Relaxed structures from a DFT study of interstitial H in amorphous In-Ga-Zn oxide (In:Ga:Zn = 3:1:2)

They can include metastable forms and reference structures, such as a clean host or a free molecule. Learned potentials proposed many of the starting structures, and made any amorphous part.

A periodic cell (Ga12HIn36O96Zn24, charge +1), relaxed in r2SCAN:
169
Lattice="12.8724 0 0 0 12.8724 0 0 0 12.8724" pbc="T T T"
O 8.351 9.382 0.007
O 0.702 3.037 0.155
O 8.875 5.119 0.239
O 4.6 2.254 0.295
In 1.734 7.602 0.42
Zn 8.103 11.356 0.418
In 2.487 11.947 0.357
In 11.591 11.942 0.5
O 3.821 10.465 0.557
Zn 2.378 2.08 0.685
Ga 11.877 2.529 0.936
O 11.882 4.93 1.115
Ga 7.14 5.293 1.118
In 5.795 0.83 1.221
Zn 8.495 2.414 1.237
O 7.424 7.105 1.268
Ga 11.847 8.649 1.273
Ga 4.978 7.44 1.437
O 12.162 0.73 1.541
O 10.377 7.574 1.534
Ga 0.879 4.551 1.592
In 4.645 3.916 1.686
Zn 10.102 4.94 1.788
O 3.182 7.296 1.767
O 7.083 3.675 1.945
O 2.329 0.52 2.002
O 10.216 2.871 2.019
O 2.589 3.703 1.986
In 7.583 9.037 2.031
O 11.467 10.334 1.968
O 7.34 11.047 2.085
O 5.438 5.78 2.245
O 0.652 8.57 2.188
O 7.57 1.093 2.327
Zn 4.594 10.556 2.277
O 5.566 8.808 2.546
O 12.803 2.991 2.71
O 5.074 12.41 2.738
O 4.997 2.314 3.06
O 1.127 5.707 3.152
In 0.551 0.9 3.309
O 9.13 5.458 3.329
In 2.194 7.875 3.506
Ga 11.125 2.894 3.623
O 3.342 9.85 3.637
In 3.681 0.832 3.671
In 9.84 7.345 3.656
In 7.187 12.357 3.651
In 6.955 2.686 3.787
O 8.685 9.01 3.795
In 12.538 9.826 3.8
Zn 2.36 3.927 4.088
O 0.788 11.738 4.068
Zn 5.6 5.833 4.226
O 11.706 7.796 4.344
O 2.099 1.941 4.609
O 11.624 1.4 4.652
O 4.071 4.654 4.739
In 5.053 8.939 4.672
O 8.979 11.811 4.692
O 8.97 2.652 4.751
In 12.744 5.884 4.803
O 3.668 7.294 4.835
O 11.271 4.257 4.921
O 6.44 10.669 4.883
O 6.409 7.392 5.033
O 6.809 4.36 5.134
O 1.123 8.975 5.102
Ga 8.252 10.196 5.108
O 6.798 0.951 5.166
H 12.648 11.702 5.233
Zn 10.551 12.69 5.227
In 8.949 4.732 5.319
In 2.383 10.787 5.271
O 3.584 12.602 5.5
O 1.639 5.027 5.779
O 9.316 6.784 5.788
O 11.871 11.353 5.785
Ga 3.235 5.976 6.046
Zn 5.183 3.798 6.113
Zn 5.252 11.705 6.146
Ga 8.194 1.618 6.154
O 4.17 10.023 6.324
In 11.081 2.65 6.463
O 9.825 0.943 6.728
In 2.716 1.364 6.705
In 7.57 7.466 6.7
O 12.649 6.578 6.823
O 8.358 9.557 6.832
O 4.66 2.194 6.914
Zn 10.819 7.212 6.876
In 0.714 8.509 7.196
O 0.519 0.85 7.348
O 9.489 3.952 7.262
O 4.471 5.299 7.324
O 1.51 10.617 7.276
O 2.594 7.374 7.45
Zn 0.935 5.106 7.641
Zn 4.135 8.629 7.609
O 12.386 3.667 7.742
O 11.414 8.949 7.667
O 7.501 2.156 7.805
Zn 9.923 10.155 7.844
In 12.692 11.787 7.836
O 6.157 12.001 7.813
O 2.212 3.028 7.958
O 6.084 8.315 7.983
O 7.407 5.785 8.081
In 5.678 1.125 8.345
Ga 0.598 2.309 8.467
Ga 7.664 3.905 8.531
O 10.732 11.793 8.502
O 3.362 0.348 8.577
Zn 9.584 0.709 8.636
Zn 5.634 6.401 8.584
In 6.928 10.24 8.571
O 10.28 6.513 8.667
In 3.73 4.229 9.006
In 10.784 4.42 9.033
In 2.866 11.222 8.968
O 10.688 2.192 9.252
O 5.935 3.75 9.439
O 1.816 5.291 9.42
O 0.514 8.229 9.439
O 3.536 9.257 9.351
O 8.775 9.796 9.569
Zn 8.624 6.352 9.731
In 2.471 7.311 9.695
In 11.229 8.1 9.705
O 0.889 11.448 9.74
O 8.826 4.338 9.974
O 4.37 6.285 10.012
O 8.52 12.742 9.954
O 0.472 2.069 10.275
O 5.42 1.112 10.417
Zn 3.363 1.173 10.458
O 12.169 4.649 10.621
O 6.091 10.266 10.553
In 10.077 11.416 10.563
Ga 11.512 1.823 10.828
O 3.336 3.194 10.79
O 11.344 9.82 10.875
Zn 0.763 0.019 11.046
O 7.508 7.189 11.009
O 3.632 11.557 10.961
Zn 7.562 9.16 11.128
In 0.544 9.745 11.082
Zn 5.518 12.113 11.072
In 1.302 3.976 11.152
O 11.71 0.037 11.252
O 10.393 6.918 11.278
In 5.662 3.051 11.442
Zn 8.049 0.698 11.541
Zn 5.689 6.451 11.459
O 2.301 8.545 11.545
In 4.222 9.547 11.502
Zn 9.136 3.716 11.773
O 2.263 0.768 12.03
In 12.004 5.973 12.209
O 7.707 2.412 12.255
O 10.739 2.617 12.274
O 5.086 7.932 12.544
O 5.828 4.855 12.612
O 12.641 8.057 12.571
O 9.652 12.096 12.565
O 6.653 12.555 12.571
O 1.29 5.606 12.732
In 8.99 7.31 12.73
O 0.618 11.191 12.658

A periodic cell (Ga12HIn36O96Zn24, charge +1), relaxed in HSE06:
169
Lattice="12.8724 0 0 0 12.8724 0 0 0 12.8724" pbc="T T T"
O 8.303 9.365 0.011
O 0.671 3.03 0.147
O 8.863 5.126 0.237
O 4.632 2.246 0.305
In 1.732 7.567 0.411
Zn 8.117 11.379 0.402
In 2.484 11.954 0.366
O 3.863 10.525 0.542
In 11.639 11.889 0.55
Zn 2.355 2.074 0.691
Ga 11.871 2.474 0.941
O 11.892 5.005 1.146
Ga 7.127 5.292 1.111
In 5.805 0.816 1.221
Zn 8.486 2.415 1.216
O 7.39 7.106 1.263
Ga 11.854 8.6 1.298
Ga 4.991 7.433 1.435
O 10.342 7.593 1.541
O 12.17 0.695 1.567
Ga 0.861 4.531 1.586
In 4.644 3.902 1.696
Zn 10.095 4.938 1.781
O 3.188 7.316 1.752
O 2.593 3.69 1.946
O 7.092 3.681 1.947
O 2.323 0.509 2.012
O 10.22 2.871 2.01
In 7.574 9.05 2.02
O 11.522 10.288 2.006
O 7.345 11.061 2.076
O 5.421 5.767 2.249
O 0.67 8.511 2.194
O 7.567 1.096 2.314
Zn 4.605 10.566 2.278
O 5.566 8.807 2.547
O 12.801 2.968 2.683
O 5.08 12.43 2.742
O 5 2.326 3.077
O 1.153 5.637 3.173
In 0.556 0.889 3.329
O 9.151 5.475 3.341
In 2.231 7.897 3.495
Ga 11.137 2.903 3.608
O 3.346 9.855 3.638
In 7.217 12.361 3.646
In 3.685 0.844 3.669
In 9.837 7.358 3.662
In 6.966 2.682 3.777
O 8.646 8.988 3.796
In 12.574 9.8 3.794
Zn 2.34 3.954 4.074
O 0.781 11.72 4.084
Zn 5.604 5.818 4.228
O 11.715 7.781 4.31
O 2.099 1.936 4.6
O 11.626 1.419 4.652
O 8.977 2.681 4.748
O 4.055 4.665 4.747
In 5.057 8.937 4.666
O 8.999 11.79 4.671
In 12.755 5.893 4.793
O 3.655 7.308 4.847
O 11.298 4.269 4.889
O 6.446 10.673 4.869
O 6.849 0.962 5.149
O 6.805 4.344 5.127
O 6.38 7.385 5.061
O 1.131 8.97 5.103
Ga 8.253 10.193 5.105
H 12.643 11.696 5.248
Zn 10.545 12.701 5.247
In 8.937 4.748 5.311
In 2.384 10.784 5.274
O 3.572 12.599 5.488
O 1.635 5.043 5.8
O 9.301 6.79 5.799
O 11.877 11.387 5.824
Ga 3.231 5.978 6.047
Zn 5.159 3.788 6.108
Zn 5.251 11.697 6.128
Ga 8.198 1.677 6.167
O 4.172 10.019 6.301
In 11.077 2.692 6.423
O 9.824 0.983 6.727
In 2.721 1.354 6.706
In 7.562 7.482 6.698
O 12.645 6.588 6.805
O 8.36 9.56 6.829
O 4.668 2.15 6.873
Zn 10.809 7.193 6.897
O 9.527 3.965 7.228
In 0.71 8.503 7.196
O 4.454 5.289 7.331
O 1.514 10.604 7.281
O 0.585 0.826 7.379
O 2.589 7.381 7.459
Zn 0.915 5.116 7.643
Zn 4.121 8.653 7.613
O 12.392 3.643 7.735
O 11.411 8.928 7.682
O 7.453 2.217 7.79
In 12.707 11.785 7.841
O 6.158 11.995 7.8
Zn 9.926 10.139 7.889
O 2.239 3.012 7.97
O 6.08 8.327 7.976
O 7.402 5.795 8.082
In 5.665 1.105 8.322
Ga 0.616 2.308 8.464
O 10.76 11.788 8.522
O 3.396 0.336 8.591
Zn 9.665 0.69 8.632
Ga 7.605 3.929 8.564
Zn 5.619 6.41 8.566
In 6.92 10.243 8.57
O 10.302 6.492 8.692
In 3.707 4.255 9.022
In 10.776 4.393 9.023
In 2.853 11.225 8.979
O 10.694 2.205 9.279
O 1.807 5.294 9.429
O 0.527 8.218 9.438
O 3.518 9.268 9.356
O 5.898 3.79 9.471
O 8.747 9.836 9.572
Zn 8.635 6.346 9.739
In 2.471 7.317 9.689
In 11.263 8.066 9.711
O 0.893 11.443 9.745
O 8.819 4.332 9.958
O 4.359 6.304 10.004
O 8.574 12.761 9.958
O 0.478 2.084 10.272
O 5.494 1.112 10.406
Zn 3.382 1.182 10.46
O 6.064 10.254 10.541
O 12.156 4.66 10.617
In 10.105 11.429 10.596
Ga 11.523 1.833 10.845
O 3.335 3.197 10.794
O 11.368 9.809 10.814
O 7.508 7.188 11.005
O 3.615 11.549 10.957
Zn 0.762 0.017 11.054
Zn 7.55 9.162 11.12
In 0.546 9.738 11.08
Zn 5.483 12.086 11.088
In 1.281 3.978 11.152
O 11.722 0.058 11.273
O 10.392 6.934 11.301
Zn 7.807 0.79 11.355
In 5.622 3.09 11.456
Zn 5.681 6.468 11.458
In 4.202 9.546 11.509
O 2.29 8.54 11.552
Zn 9.131 3.722 11.766
O 2.276 0.761 12.033
O 7.672 2.45 12.228
In 11.991 5.965 12.213
O 10.742 2.628 12.284
O 5.065 7.94 12.543
O 5.804 4.872 12.62
O 12.642 8.041 12.586
O 9.763 11.912 12.614
O 6.655 12.561 12.557
O 1.284 5.588 12.719
In 8.97 7.317 12.736
O 0.638 11.176 12.66

A periodic cell (Ga12HIn36O96Zn24, charge +1), relaxed in r2SCAN:
169
Lattice="12.8724 0 0 0 12.8724 0 0 0 12.8724" pbc="T T T"
O 8.308 9.335 0.079
O 0.691 3.062 0.169
O 8.897 5.076 0.226
O 4.604 2.277 0.256
In 2.534 11.958 0.329
In 1.734 7.661 0.435
Zn 8.053 11.283 0.423
In 11.546 11.954 0.422
O 3.841 10.441 0.622
Zn 2.367 2.09 0.666
Ga 11.859 2.499 0.936
Ga 7.139 5.274 1.047
O 11.887 5.002 1.098
In 5.839 0.91 1.166
Zn 8.488 2.433 1.198
O 7.535 7.018 1.355
Ga 11.838 8.758 1.364
O 12.174 0.713 1.478
Ga 4.807 7.448 1.515
In 4.633 3.921 1.649
Ga 0.832 4.521 1.596
O 10.376 7.669 1.602
Zn 10.121 4.904 1.78
O 7.063 3.685 1.925
O 3.03 7.508 1.944
O 2.347 0.553 1.972
O 10.195 2.842 1.984
O 2.577 3.719 1.982
O 11.411 10.462 1.99
In 7.618 8.932 2.09
Zn 5.066 10.674 2.062
O 7.163 10.955 2.069
O 5.37 5.801 2.217
O 7.595 1.095 2.297
O 0.573 8.748 2.33
O 5.562 8.764 2.57
O 12.71 2.98 2.718
O 5.131 12.527 2.7
H 2.93 9.897 2.812
O 4.981 2.379 3.079
O 1.065 5.578 3.237
In 0.541 0.937 3.278
O 9.293 5.385 3.403
O 3.464 10.245 3.541
In 3.677 0.842 3.636
In 1.732 7.598 3.64
In 7.159 12.385 3.631
Ga 10.958 2.774 3.668
In 9.953 7.304 3.704
In 6.958 2.696 3.771
O 8.697 8.932 3.851
In 12.48 10.181 3.924
Zn 2.436 3.952 4.09
O 0.885 11.865 4.051
Zn 5.697 5.802 4.181
O 11.826 7.469 4.463
O 11.616 1.27 4.577
O 2.143 1.993 4.623
O 9.008 2.62 4.648
In 4.944 8.912 4.615
O 8.928 11.795 4.596
O 4.114 4.749 4.761
O 3.447 7.401 4.794
O 6.39 10.652 4.845
In 12.685 5.598 4.97
O 11.287 4.018 5.071
O 6.869 4.362 5.126
O 6.284 7.382 5.106
O 1.077 9.1 5.102
Ga 8.194 10.193 5.074
Zn 10.586 12.579 5.116
O 6.828 0.983 5.157
In 2.33 10.896 5.3
In 9.031 4.679 5.379
O 3.633 12.655 5.507
O 11.54 11.015 5.731
O 1.7 5.005 5.843
O 9.312 6.765 5.814
Ga 3.258 6.049 6.05
Ga 8.273 1.61 6.101
Zn 5.236 3.884 6.14
O 4.098 10.018 6.234
Zn 5.25 11.66 6.165
In 11.325 2.39 6.566
O 9.861 0.866 6.671
In 2.84 1.455 6.669
In 7.584 7.499 6.689
O 8.431 9.623 6.815
O 12.691 6.527 6.93
Zn 10.856 7.153 6.883
O 4.75 2.265 6.957
Zn 10.265 10.316 7.135
In 0.697 8.515 7.189
O 0.175 1.015 7.308
O 9.451 3.91 7.304
O 4.487 5.359 7.335
O 1.482 10.701 7.281
O 2.614 7.433 7.462
Zn 4.173 8.71 7.622
Zn 0.986 5.138 7.722
O 11.445 8.895 7.651
O 7.605 2.091 7.799
O 12.425 3.715 7.799
In 12.679 11.852 7.791
O 6.129 11.965 7.842
O 2.256 3.013 7.976
O 6.128 8.395 7.974
O 7.405 5.812 8.087
In 5.782 1.138 8.339
O 10.72 11.755 8.427
Ga 0.642 2.349 8.511
Ga 7.751 3.903 8.483
O 3.249 0.378 8.552
Zn 9.522 0.722 8.6
Zn 5.657 6.482 8.582
In 7.101 10.28 8.607
O 10.248 6.532 8.688
In 3.789 4.271 9.023
In 10.803 4.452 9.019
In 2.832 11.257 9.008
O 10.679 2.175 9.213
O 5.99 3.704 9.396
O 3.534 9.303 9.351
O 1.872 5.309 9.462
O 0.489 8.265 9.462
Zn 8.593 6.352 9.749
In 2.461 7.357 9.69
In 11.071 8.236 9.673
O 8.807 9.662 9.698
O 0.849 11.491 9.726
O 8.463 12.695 9.897
O 8.85 4.344 9.978
O 4.393 6.337 10.004
O 0.477 2.081 10.302
O 5.383 1.092 10.382
Zn 3.339 1.222 10.42
In 10.037 11.357 10.448
O 12.184 4.681 10.633
O 6.103 10.25 10.575
Ga 11.504 1.81 10.792
O 3.352 3.223 10.784
O 11.336 9.855 10.962
O 3.625 11.555 11.008
Zn 5.532 12.109 11.039
Zn 0.741 0.012 11.085
O 7.494 7.144 11.083
In 0.53 9.756 11.071
O 11.668 0.021 11.219
In 1.309 4.012 11.176
Zn 7.555 9.114 11.172
O 10.412 6.986 11.296
In 5.705 3.025 11.398
Zn 5.662 6.457 11.488
In 4.235 9.548 11.52
Zn 8.158 0.599 11.597
O 2.306 8.574 11.552
Zn 9.162 3.689 11.749
O 2.269 0.788 12.01
O 7.721 2.357 12.219
In 12.039 6.049 12.192
O 10.749 2.595 12.251
O 9.559 12.087 12.503
O 5.827 4.829 12.584
O 4.978 7.878 12.615
O 0.641 11.227 12.633
O 6.638 12.529 12.572
O 12.655 8.124 12.672
O 1.318 5.65 12.757
In 9.033 7.292 12.771

A periodic cell (Ga12HIn36O96Zn24, charge +1), relaxed in HSE06:
169
Lattice="12.8724 0 0 0 12.8724 0 0 0 12.8724" pbc="T T T"
O 8.287 9.315 0.085
O 0.698 3.067 0.175
O 8.9 5.073 0.227
O 4.641 2.283 0.269
In 1.789 7.586 0.337
In 2.515 11.964 0.349
Zn 8.062 11.266 0.423
In 11.541 11.98 0.415
O 3.869 10.499 0.591
Zn 2.362 2.091 0.673
Ga 11.865 2.503 0.938
Ga 7.138 5.275 1.022
In 5.849 0.889 1.146
O 11.898 4.994 1.095
Zn 8.473 2.458 1.214
O 7.542 7.006 1.36
Ga 11.826 8.787 1.374
O 12.185 0.723 1.475
Ga 4.749 7.459 1.528
Ga 0.824 4.502 1.628
O 10.38 7.675 1.615
In 4.644 3.909 1.665
Zn 10.126 4.902 1.777
O 7.044 3.714 1.946
O 2.959 7.632 1.933
O 11.388 10.505 1.936
O 2.345 0.557 1.983
O 10.2 2.841 1.984
O 2.585 3.735 1.996
In 7.589 8.922 2.084
Zn 5.057 10.685 2.069
O 7.156 10.95 2.068
O 5.309 5.815 2.209
O 7.574 1.109 2.294
O 0.424 8.798 2.507
O 5.54 8.761 2.564
O 12.713 2.981 2.723
O 5.135 12.549 2.693
H 2.937 9.858 2.831
O 4.965 2.398 3.115
O 1.029 5.611 3.236
In 0.541 0.944 3.282
O 9.337 5.375 3.419
O 3.458 10.254 3.539
In 3.679 0.843 3.637
In 1.688 7.616 3.648
In 7.158 12.389 3.622
Ga 10.946 2.769 3.672
In 9.942 7.3 3.708
In 6.946 2.693 3.776
O 8.665 8.907 3.837
In 12.482 10.235 3.924
Zn 2.466 3.933 4.108
O 0.896 11.887 4.064
Zn 5.7 5.8 4.173
O 11.611 1.259 4.558
O 2.155 1.98 4.636
O 9.008 2.636 4.639
O 11.734 7.369 4.632
In 4.919 8.909 4.608
O 8.914 11.78 4.562
O 4.124 4.759 4.776
O 3.415 7.401 4.771
O 6.382 10.653 4.828
In 12.699 5.553 5.002
O 6.859 0.99 5.147
O 11.305 3.982 5.085
O 6.871 4.354 5.122
O 6.242 7.387 5.124
O 1.07 9.11 5.134
Ga 8.183 10.185 5.052
Zn 10.559 12.575 5.107
In 2.323 10.898 5.309
In 9.028 4.682 5.383
O 3.633 12.656 5.498
O 11.503 10.995 5.678
O 1.715 4.987 5.831
O 9.261 6.752 5.825
Ga 3.259 6.051 6.039
Ga 8.282 1.647 6.105
Zn 5.237 3.887 6.156
O 4.091 10.02 6.217
Zn 5.25 11.655 6.153
In 11.357 2.367 6.549
O 9.864 0.886 6.661
In 2.873 1.453 6.676
In 7.565 7.507 6.681
Zn 10.886 7.159 6.804
O 8.424 9.623 6.792
O 4.77 2.248 6.964
O 12.73 6.503 6.967
Zn 10.277 10.287 7.123
In 0.706 8.494 7.174
O 0.141 1.002 7.328
O 9.44 3.915 7.301
O 4.47 5.349 7.348
O 1.476 10.72 7.285
O 2.629 7.434 7.452
Zn 4.173 8.727 7.614
O 11.47 8.879 7.639
Zn 1.008 5.109 7.73
O 7.593 2.121 7.788
O 12.428 3.693 7.795
In 12.692 11.848 7.828
O 6.117 11.965 7.845
O 2.26 3.004 7.972
O 6.125 8.401 7.968
O 7.408 5.827 8.096
In 5.813 1.139 8.339
O 10.736 11.738 8.412
O 3.206 0.375 8.549
Ga 0.65 2.335 8.508
Ga 7.761 3.921 8.487
Zn 9.576 0.715 8.596
Zn 5.655 6.474 8.574
In 7.073 10.277 8.599
O 10.278 6.523 8.676
In 3.792 4.279 9.044
In 10.814 4.446 9.002
In 2.824 11.26 9.008
O 10.692 2.186 9.229
O 3.527 9.317 9.336
O 5.996 3.724 9.416
O 1.892 5.311 9.472
O 0.515 8.26 9.459
In 11.168 8.165 9.645
Zn 8.613 6.358 9.74
In 2.481 7.362 9.658
O 8.755 9.708 9.688
O 0.854 11.482 9.738
O 8.51 12.719 9.897
O 8.872 4.352 9.97
O 4.398 6.352 10.003
O 0.486 2.081 10.3
O 5.391 1.1 10.366
Zn 3.346 1.219 10.418
In 10.031 11.326 10.429
O 12.196 4.696 10.625
O 6.082 10.235 10.58
Ga 11.518 1.809 10.796
O 3.345 3.221 10.784
O 11.348 9.82 10.89
O 3.63 11.564 10.979
Zn 5.535 12.11 11.035
Zn 0.748 0.007 11.097
O 7.512 7.14 11.094
In 0.528 9.762 11.074
O 11.676 0.023 11.224
In 1.306 4.004 11.168
Zn 7.553 9.11 11.162
O 10.446 7.005 11.322
In 5.722 3.024 11.399
Zn 5.662 6.471 11.499
O 2.305 8.588 11.514
In 4.225 9.568 11.511
Zn 8.19 0.594 11.606
Zn 9.174 3.689 11.74
O 2.282 0.779 12.023
O 7.735 2.36 12.221
In 12.044 6.036 12.203
O 10.769 2.602 12.251
O 9.567 12.059 12.482
O 5.834 4.828 12.576
O 4.892 7.859 12.62
O 0.643 11.229 12.63
O 6.654 12.53 12.561
O 1.325 5.621 12.731
O 12.703 8.115 12.733
In 9.042 7.294 12.779

A periodic cell (Ga12HIn36O96Zn24, charge +1), relaxed in r2SCAN:
169
Lattice="12.8724 0 0 0 12.8724 0 0 0 12.8724" pbc="T T T"
O 8.321 9.388 0.046
O 0.727 3.052 0.153
O 8.85 5.126 0.245
O 4.551 2.28 0.296
In 2.517 11.976 0.272
In 1.78 7.542 0.382
Zn 8.107 11.362 0.431
In 11.581 11.982 0.477
O 3.749 10.416 0.566
Zn 2.357 2.094 0.693
Ga 11.876 2.592 0.924
O 11.85 4.878 1.05
Ga 7.114 5.309 1.118
In 5.786 0.861 1.196
Zn 8.484 2.438 1.247
O 7.404 7.116 1.295
Ga 11.781 8.744 1.347
O 12.149 0.779 1.529
Ga 4.956 7.464 1.46
Ga 0.855 4.604 1.607
O 10.355 7.612 1.561
In 4.616 3.936 1.698
Zn 10.09 4.965 1.79
O 3.156 7.373 1.807
H 1.045 9.81 1.856
O 2.327 0.538 1.972
O 10.204 2.897 2.024
O 7.059 3.696 1.952
O 11.44 10.418 2.034
O 2.553 3.798 2.078
O 0.768 8.925 2.148
In 7.568 9.056 2.056
O 7.362 11.07 2.106
O 7.539 1.124 2.329
O 5.407 5.802 2.255
Zn 4.559 10.565 2.265
O 5.549 8.835 2.559
O 12.816 3.046 2.722
O 5.062 12.415 2.698
O 0.919 6.053 2.946
O 4.961 2.327 3.066
In 0.528 0.879 3.306
O 9.126 5.495 3.331
In 2.156 7.957 3.549
Ga 11.136 2.922 3.613
In 3.669 0.801 3.653
In 9.818 7.386 3.679
O 3.322 9.889 3.652
In 7.139 12.393 3.651
In 6.928 2.711 3.794
O 8.664 9.05 3.826
Zn 2.446 3.814 4.148
In 12.299 10.062 4.135
O 0.773 11.761 4.054
Zn 5.607 5.866 4.234
O 11.707 7.914 4.224
O 11.618 1.422 4.641
O 2.101 1.901 4.618
In 12.722 5.948 4.722
In 5.032 8.965 4.687
O 8.925 11.897 4.71
O 8.961 2.669 4.764
O 4.101 4.656 4.76
O 3.668 7.305 4.806
O 11.261 4.295 4.901
O 6.404 10.697 4.894
O 6.811 4.393 5.132
O 6.405 7.426 5.06
O 1.072 9.01 5.119
Ga 8.217 10.263 5.107
O 6.756 0.993 5.17
Zn 10.598 12.691 5.192
In 8.939 4.755 5.314
In 2.329 10.831 5.266
O 3.6 12.612 5.51
O 1.634 5.052 5.633
O 9.328 6.808 5.798
O 11.503 11.099 5.863
Ga 3.235 5.994 6.02
Ga 8.195 1.595 6.138
Zn 5.217 3.822 6.146
Zn 5.229 11.682 6.206
O 4.122 10.028 6.334
In 11.036 2.682 6.443
O 9.835 0.942 6.72
In 2.73 1.362 6.712
In 7.595 7.521 6.713
O 12.654 6.556 6.757
O 8.429 9.637 6.837
Zn 10.82 7.129 6.943
O 4.646 2.257 7.001
In 0.696 8.5 7.218
Zn 10.231 10.341 7.248
O 0.526 0.863 7.32
O 9.48 3.994 7.268
O 4.465 5.335 7.316
O 1.488 10.634 7.275
O 2.589 7.386 7.43
Zn 0.943 5.071 7.551
Zn 4.165 8.65 7.636
O 12.355 3.679 7.723
O 11.422 8.889 7.668
O 7.516 2.167 7.792
In 12.703 11.817 7.777
O 6.195 11.999 7.833
O 2.169 3.068 7.891
O 6.129 8.373 7.997
O 7.397 5.808 8.078
In 5.717 1.129 8.351
Ga 0.571 2.325 8.434
Ga 7.67 3.921 8.523
O 10.762 11.784 8.504
O 3.351 0.342 8.574
Zn 9.593 0.693 8.63
Zn 5.632 6.442 8.58
In 7.101 10.284 8.604
O 10.255 6.52 8.717
In 3.729 4.234 8.973
In 2.849 11.222 8.977
In 10.778 4.433 9.052
O 10.667 2.193 9.256
O 5.943 3.763 9.441
O 1.797 5.285 9.369
O 3.512 9.261 9.355
O 0.462 8.24 9.464
In 2.426 7.307 9.669
In 11.047 8.252 9.703
O 8.831 9.678 9.7
O 0.877 11.449 9.745
Zn 8.585 6.355 9.751
O 8.493 12.71 9.923
O 8.817 4.343 9.982
O 4.35 6.304 9.994
O 0.454 2.081 10.242
O 5.404 1.116 10.416
Zn 3.362 1.196 10.43
O 6.093 10.27 10.541
In 10.052 11.365 10.514
O 12.155 4.653 10.637
Ga 11.496 1.822 10.827
O 3.326 3.206 10.752
Zn 0.757 0.059 10.988
O 7.472 7.163 11.05
O 11.349 9.844 11.013
O 3.629 11.557 10.984
In 1.29 3.982 11.127
In 0.541 9.742 11.095
Zn 5.536 12.112 11.052
Zn 7.529 9.139 11.167
O 11.72 0.04 11.265
O 10.382 6.985 11.305
In 5.661 3.052 11.436
Zn 5.648 6.438 11.461
O 2.289 8.528 11.529
In 4.217 9.539 11.491
Zn 8.117 0.659 11.573
Zn 9.12 3.716 11.78
O 2.241 0.799 11.987
In 11.994 6.02 12.192
O 7.701 2.39 12.256
O 10.723 2.616 12.27
O 9.619 12.133 12.519
O 5.796 4.849 12.624
O 5.04 7.915 12.555
O 6.644 12.558 12.572
O 1.29 5.593 12.697
O 12.657 8.043 12.731
O 0.628 11.133 12.742
In 8.97 7.321 12.755
